Relaxed surfaces of Cr5Te6 (R-3)

Miller indices refer to the conventional cell with roughly a = 7.0 Å, c = 18.9 Å. A slab's termination, or an adsorbate's site, needn't be the most stable one. Unless it was free, the lattice is the bulk crystal's, which may come from another functional.

A (11-26) slab (25 Cr and 30 Te atoms, net moment 90 μB), relaxed in r2SCAN:
55
Lattice="10.3055 0 0 -4.7876 11.1846 0 0 0 24.483" pbc="T T F"
Te 4.42 1.922 7.209
Te 3.081 5.793 7.163
Te 1.368 9.341 7.183
Cr 6.915 0.792 7.638
Cr 5.41 4.498 7.629
Te 4.793 11.022 7.643
Te 6.564 7.071 7.652
Cr 4.013 8.312 7.699
Cr 1.868 0.833 7.791
Te 7.979 3.388 7.818
Cr -1.231 8.249 7.775
Te -1.797 10.269 9.546
Te 1.388 2.828 9.551
Te -0.183 6.492 9.571
Cr 9.062 1.665 9.791
Cr 2.381 5.427 9.784
Cr 7.482 5.399 9.789
Cr 0.778 9.173 9.902
Cr 3.988 1.701 9.992
Te 4.892 4.318 10.316
Te 3.316 8.033 10.332
Te 6.505 0.577 10.354
Te 8.521 3.671 11.817
Te 6.924 7.312 11.84
Te 5.236 11.106 11.863
Cr 0.73 2.518 12.241
Cr 4.299 6.253 12.218
Cr -2.552 9.95 12.185
Cr -0.775 6.271 12.298
Cr 2.68 9.968 12.265
Te 1.742 5.115 12.62
Te 0.055 8.909 12.643
Te 3.245 1.365 12.666
Te 5.262 4.46 14.129
Te 6.874 0.718 14.167
Te 3.663 8.188 14.151
Cr 7.778 3.336 14.491
Cr 6.2 7.048 14.581
Cr 2.705 3.372 14.692
Cr -0.503 10.822 14.694
Cr 4.597 10.794 14.699
Te 0.073 2.209 14.932
Te -1.53 5.952 14.937
Te -3.143 9.729 14.912
Te 3.787 1.649 16.665
Cr -0.407 4.203 16.692
Cr -2.096 7.972 16.708
Cr 4.852 4.245 16.845
Te 2.186 5.199 16.84
Cr 2.966 7.91 16.784
Te 0.414 9.15 16.831
Cr 6.356 0.539 16.854
Te 7.346 3.115 17.274
Te 5.61 6.88 17.3
Te 3.898 10.429 17.32

A (10-11) slab (10 Cr and 12 Te atoms, net moment 36 μB), relaxed in r2SCAN:
22
Lattice="7.0242 0 0 -3.5121 6.6731 0 0 0 24.9268" pbc="T T F"
Te -1.212 5.734 7.285
Te 1.257 2.824 8.02
Cr 3.545 4.423 7.992
Cr 3.27 1.163 8.756
Te 2.234 6.468 9.079
Cr -0.039 4.801 9.564
Te 4.69 3.206 10.09
Cr 0.112 1.813 10.493
Te 2.278 0.172 11.098
Cr 3.462 5.345 11.448
Te 1.127 3.974 11.997
Te 5.898 0.851 12.929
Cr 0.05 6.152 13.479
Te -2.278 4.653 13.829
Cr -0.112 3.012 14.434
Te 2.334 1.618 14.837
Cr 0.039 0.023 15.363
Te 1.278 5.03 15.848
Cr 3.755 3.661 16.171
Cr 3.479 0.402 16.935
Te 5.767 2.001 16.907
Te -2.3 5.764 17.642

A (11-20) slab (15 Cr and 18 Te atoms, net moment 54 μB), relaxed in r2SCAN:
33
Lattice="7.5409 0 0 0.9981 10.2571 0 0 0 23.7198" pbc="T T F"
Te 0.256 2.376 7.147
Te 5.392 6.05 7.197
Te 3.391 9.363 7.235
Cr 5.609 3.552 8.393
Cr 0.037 0.031 8.462
Cr 2.57 1.676 8.452
Cr 3.137 6.835 8.452
Cr 5.757 8.46 8.484
Te 5.107 0.901 9.34
Te 3.018 4.24 9.432
Te 8.268 7.728 9.515
Te 1.311 0.845 10.792
Te 6.733 4.277 10.761
Te 4.474 7.663 10.794
Cr 6.377 1.667 11.762
Cr 1.611 3.392 11.842
Cr 4.27 5.129 11.86
Cr 6.928 6.865 11.878
Cr 2.162 8.59 11.958
Te 4.065 2.594 12.926
Te 7.228 9.412 12.928
Te 1.806 5.98 12.959
Te 0.271 2.529 14.205
Te 5.521 6.017 14.288
Te 3.432 9.356 14.379
Cr 2.782 1.797 15.235
Cr 5.402 3.422 15.268
Cr 2.93 6.705 15.327
Cr 5.969 8.581 15.268
Cr 8.502 10.226 15.258
Te 5.148 0.894 16.485
Te 3.147 4.207 16.523
Te 8.283 7.881 16.573

A (21-34) slab (25 Cr and 30 Te atoms, net moment 90 μB), relaxed in r2SCAN:
55
Lattice="7.5409 0 0 -0.9981 17.3943 0 0 0 25.3229" pbc="T T F"
Te 3.95 6.171 7.827
Te 1.009 8.983 7.773
Te 2.002 12.933 8.086
Cr 6.096 7.759 8.161
Te 4.901 10.145 8.527
Cr -0.181 11.435 8.758
Te 3.363 16.881 9.082
Cr 1.675 6.733 9.231
Te 6.351 13.957 9.177
Cr 1.217 15.24 9.419
Cr 4.156 12.633 9.521
Te 5.541 3.075 9.78
Te 0.826 0.184 9.93
Cr 2.443 10.213 9.894
Cr 3.119 1.663 10.071
Cr 4.33 5.486 10.437
Te 1.878 4.078 10.547
Te 6.776 6.894 10.609
Cr 5.83 0.602 11.144
Te 3.051 7.896 11.327
Cr 5.45 9.299 11.254
Te 0.224 10.844 11.415
Cr 6.937 4.367 11.847
Cr 6.413 13.262 11.926
Te 4.003 11.645 12.023
Te 1.351 14.649 12.088
Te 5.082 15.607 12.586
Te 3.457 1.036 12.737
Cr 0 17.019 12.661
Te 7.188 1.995 13.235
Te 4.536 4.998 13.3
Cr 2.126 3.382 13.397
Cr 1.602 12.277 13.476
Te 0.775 5.8 13.908
Te 5.488 8.747 13.996
Cr 3.089 7.344 14.069
Cr 2.709 16.042 14.179
Te 1.763 9.75 14.714
Te 6.661 12.566 14.776
Cr 4.209 11.157 14.886
Cr 5.42 14.98 15.252
Cr 6.096 6.43 15.429
Te 0.172 16.459 15.393
Te 2.998 13.569 15.543
Cr 4.383 4.011 15.802
Cr 7.322 1.404 15.904
Te 2.188 2.686 16.146
Cr 6.864 9.911 16.092
Te 4.177 17.157 16.24
Cr 1.179 5.208 16.565
Te 3.638 6.499 16.796
Te 6.537 3.71 17.237
Cr 2.444 8.884 17.162
Te 4.589 10.473 17.496
Te -0.011 7.661 17.55

A (3-1-21) slab (25 Cr and 30 Te atoms, net moment 90 μB), relaxed in r2SCAN:
55
Lattice="7.5409 0 0 -2.2733 15.7814 0 0 0 26.8915" pbc="T T F"
Te 1.213 12.015 7.32
Te 3.376 8.889 8.043
Cr -0.979 13.155 8.466
Te 5.36 5.621 8.654
Cr 3.559 11.638 8.76
Te 4.067 14.32 8.94
Cr 1.009 10.017 9.098
Te 0.284 2.164 9.417
Cr 5.763 8.199 9.446
Cr 3.127 6.698 9.748
Te -1.515 10.932 9.883
Te 0.228 14.768 10.22
Cr 5.616 3.492 10.401
Te 0.721 7.754 10.632
Cr 2.559 1.747 10.844
Cr 5.255 15.778 11.063
Te 2.266 11.359 11.16
Te 3.033 4.409 11.27
Cr 2.661 14.088 11.47
Te 5.11 1.169 11.901
Te 4.474 8.006 11.87
Cr -0.196 12.419 11.911
Te 6.732 4.732 12.542
Cr 2.16 9.14 12.815
Te 5.044 13.592 12.909
Cr -0.616 7.506 13.134
Te 1.258 1.333 13.245
Cr 4.27 5.782 13.446
Te -0.26 10.23 13.647
Cr 1.614 4.057 13.757
Te 1.221 13.753 13.983
Cr 6.379 2.423 14.077
Te 1.807 6.831 14.35
Te 4.065 3.557 15.021
Te 3.429 10.394 14.99
Cr -1.079 14.926 14.981
Cr 3.605 13.256 15.421
Te 5.506 7.154 15.622
Te 6.273 0.204 15.731
Cr 1.011 11.567 15.828
Cr 5.98 9.816 16.047
Te 0.277 3.809 16.259
Cr 2.923 8.071 16.491
Te -1.504 12.576 16.672
Te 2.513 0.631 17.009
Cr 5.412 4.865 17.144
Cr 2.776 3.364 17.446
Te 0.714 9.399 17.475
Cr -0.011 1.546 17.794
Te 2.198 13.025 17.952
Cr 2.707 15.707 18.132
Te 3.179 5.942 18.237
Cr -0.297 14.189 18.425
Te 5.163 2.674 18.848
Te 5.052 15.33 19.571

A (0001) slab (10 Cr and 12 Te atoms, net moment 36 μB), relaxed in r2SCAN with the first 9 atoms held:
22
Lattice="7.0242 0 0 -3.5121 6.0831 0 0 0 26.9028" pbc="T T F"
Te 1.137 2.004 11.945
Te -2.345 4.096 11.945
Te 1.208 6.065 11.945
Cr 3.512 2.028 13.405
Cr 0 4.055 13.498
Cr 0 0 13.59
Te 2.375 0.023 15.05
Te 5.816 2.045 15.05
Te 2.345 4.014 15.05
Cr 0 0 7.445
Te 2.331 0 8.761
Te -1.166 2.019 8.761
Te 2.347 4.064 8.761
Cr 3.512 2.028 10.211
Cr 0 4.055 10.214
Cr 0 0 10.365
Cr 0 0 16.748
Cr 3.512 2.028 16.749
Cr 0 4.055 16.737
Te 1.166 2.029 18.129
Te -2.338 4.059 18.129
Te 1.172 6.079 18.129

A (21-37) slab (30 Cr and 36 Te atoms, net moment 108 μB), relaxed in r2SCAN:
66
Lattice="12.4717 0 0 -1.3745 12.3957 0 0 0 25.0846" pbc="T T F"
Te 2.132 7.232 7.184
Te 11.214 9.529 7.732
Cr 1.381 9.756 7.834
Te 2.724 0.163 7.914
Cr 0.874 5.004 8.139
Te 12.005 2.611 8.314
Cr 11.003 12.219 8.325
Te 8.312 12.074 8.385
Cr 10.052 7.266 8.798
Te 6.475 1.845 8.872
Cr 9.291 2.318 8.927
Te 8.513 5.023 8.895
Cr 5.842 4.483 9.41
Te 3.118 4.097 9.471
Te 5.365 7.239 9.625
Cr 3.436 12.019 9.651
Cr 2.596 6.895 9.883
Cr 1.605 1.747 10.102
Te -0.205 6.451 10.16
Te 2.127 9.645 10.406
Cr -0.689 9.231 10.557
Te 8.97 8.761 10.765
Te -1.285 11.915 11.04
Cr 8.411 11.49 11.057
Cr 7.512 6.363 11.23
Te 5.657 11.006 11.183
Cr 6.54 1.405 11.605
Te 9.3 1.816 11.618
Te 3.758 1.003 11.826
Cr 4.295 8.597 11.856
Te 6.065 4.096 12.156
Cr 3.301 3.726 12.256
Te 0.512 3.148 12.395
Te 2.673 6.38 12.689
Cr -0.116 5.802 12.829
Te 9.591 5.433 12.929
Cr 11.362 0.931 13.229
Te -0.573 8.525 13.258
Te 6.357 7.712 13.466
Cr 9.116 8.123 13.48
Cr 8.145 3.166 13.855
Te 8.625 10.918 13.902
Te 3.095 10.009 14.045
Cr 5.871 10.434 14.028
Te 6.687 0.767 14.319
Cr 3.874 0.298 14.528
Te -0.317 12.279 14.678
Te 3.39 3.077 14.924
Cr 1.58 7.781 14.982
Cr 0.589 2.633 15.201
Cr 10.846 9.905 15.434
Te 10.292 2.289 15.46
Te 0.067 5.431 15.614
Cr 9.815 5.045 15.675
Te 7.144 4.505 16.19
Cr 6.366 7.21 16.157
Te 9.182 7.683 16.213
Cr 5.605 2.262 16.287
Te 5.97 9.85 16.7
Te 3.652 6.917 16.771
Cr 3.279 9.705 16.759
Cr 2.311 4.524 16.945
Te 0.461 9.365 17.171
Cr 0.43 12.168 17.251
Te 4.442 -0.001 17.353
Te 1.053 2.297 17.901

A (01-12) slab (20 Cr and 24 Te atoms, net moment 72 μB), relaxed in r2SCAN:
44
Lattice="7.5409 0 0 0 14.0483 0 0 0 24.5371" pbc="T T F"
Cr 7.283 13.788 7.573
Te 1.251 11.655 7.948
Te 4.863 12.858 7.977
Te 1.195 4.69 8.069
Te 4.934 5.99 8.058
Cr 6.309 10.676 8.932
Cr 6.277 3.826 8.956
Cr 2.5 6.869 9.003
Cr 2.517 13.955 9.025
Te 0.152 8.324 9.432
Te 0.144 1.355 9.605
Te 3.994 2.342 9.661
Te 3.979 9.328 9.687
Cr 1.601 3.597 10.52
Cr 5.451 7.056 10.519
Cr 1.524 10.51 10.521
Cr 5.382 14.034 10.546
Te 6.736 4.756 11.505
Te 3.022 5.846 11.502
Te 6.68 11.71 11.481
Te 2.971 12.848 11.505
Cr 4.301 3.526 12.265
Cr 4.238 10.522 12.272
Te 5.568 1.2 13.032
Te 5.517 8.202 13.035
Te 1.803 9.292 13.032
Te 1.859 2.339 13.056
Cr 3.157 0.015 13.991
Cr 7.015 3.538 14.016
Cr 3.088 6.992 14.018
Cr 6.938 10.452 14.017
Te 4.56 4.72 14.85
Te 4.545 11.706 14.877
Te 0.854 12.693 14.932
Te 0.846 5.724 15.105
Cr 6.022 0.093 15.512
Cr 6.039 7.18 15.534
Cr 2.23 3.373 15.605
Cr 2.262 10.222 15.581
Te 3.605 8.058 16.479
Te 7.344 9.359 16.468
Te 3.676 1.191 16.56
Te 7.288 2.393 16.589
Cr 1.256 0.26 16.964

A (01-15) slab (20 Cr and 24 Te atoms, net moment 72 μB), relaxed in r2SCAN:
44
Lattice="7.0242 0 0 3.5121 11.967 0 0 0 26.6487" pbc="T T F"
Te 4.542 6.347 7.227
Te 9.482 11.26 7.459
Cr 3.646 8.854 7.934
Cr 7.013 1.67 8.165
Te 8.105 4.228 8.214
Cr 6.888 6.705 8.547
Te 6.166 9.384 8.631
Cr 7.324 11.839 9.056
Te 4.701 2.564 9.277
Cr 3.463 5.098 9.433
Te 9.232 7.58 9.842
Te 1.315 0.816 10.339
Cr 7.051 3.429 10.693
Te 5.746 5.918 10.923
Cr 6.935 8.521 11.178
Te 8.196 11.049 11.555
Cr 3.57 1.663 11.702
Te 2.389 4.197 11.93
Cr 3.439 6.766 12.273
Te 4.675 9.34 12.564
Cr 3.563 11.863 12.669
Te 5.921 2.446 13.024
Te 8.127 7.687 13.625
Cr 6.973 10.237 13.98
Te 2.349 0.793 14.084
Cr 3.585 3.366 14.376
Te 4.635 5.936 14.719
Cr 3.455 8.47 14.947
Te 9.364 11.051 15.093
Cr 7.113 1.611 15.471
Te 1.279 4.214 15.726
Cr 6.997 6.704 15.956
Te 5.709 9.317 16.31
Te 4.816 2.553 16.806
Cr 3.561 5.035 17.216
Te 2.323 7.569 17.372
Cr 3.213 10.261 17.593
Te 0.858 0.749 18.017
Cr 7.16 3.428 18.101
Te 5.943 5.904 18.435
Cr 7.036 8.463 18.483
Cr 3.378 1.278 18.715
Te 8.078 10.839 19.19
Te 2.482 3.786 19.422

A (02-21) slab (20 Cr and 24 Te atoms, net moment 72 μB), relaxed in r2SCAN:
44
Lattice="7.0242 0 0 -3.5121 12.8759 0 0 0 25.736" pbc="T T F"
Te 1.042 5.097 7.207
Te -1.581 8.023 7.411
Cr 3.319 6.431 7.753
Te 1.504 11.454 7.944
Cr 3.494 9.662 8.293
Te 2.336 1.525 8.538
Cr -3.41 12.847 8.762
Cr 0.194 3.208 8.967
Te 4.686 4.579 9.108
Cr -0.204 6.417 9.256
Te 2.163 7.851 9.737
Te -2.16 10.957 10.22
Cr 0.195 12.492 10.205
Te 5.857 1.372 10.662
Cr 3.392 2.796 10.844
Te 1.144 4.5 11.144
Cr 3.463 5.95 11.348
Te -1.236 7.446 11.627
Cr 3.52 9.091 11.938
Te 1.273 10.745 12.121
Cr 3.588 12.35 12.34
Te 2.448 0.872 12.574
Te 4.576 4.129 13.162
Cr -0.076 5.527 13.396
Te 2.239 7.132 13.615
Cr -0.008 8.786 13.798
Te -2.276 10.431 14.109
Cr 0.049 11.927 14.388
Te 5.88 0.501 14.592
Cr 3.632 2.205 14.892
Te 1.167 3.629 15.074
Cr 3.317 5.385 15.531
Te -1.352 6.92 15.516
Te 1.349 10.026 15.999
Cr 3.716 11.46 16.48
Te 2.338 0.422 16.628
Cr -0.194 1.793 16.769
Cr -0.102 5.03 16.974
Te 4.688 3.476 17.198
Cr 0.018 8.215 17.443
Te 2.008 6.423 17.792
Cr 0.193 11.446 17.983
Te -1.931 9.854 18.324
Te 2.47 12.78 18.529
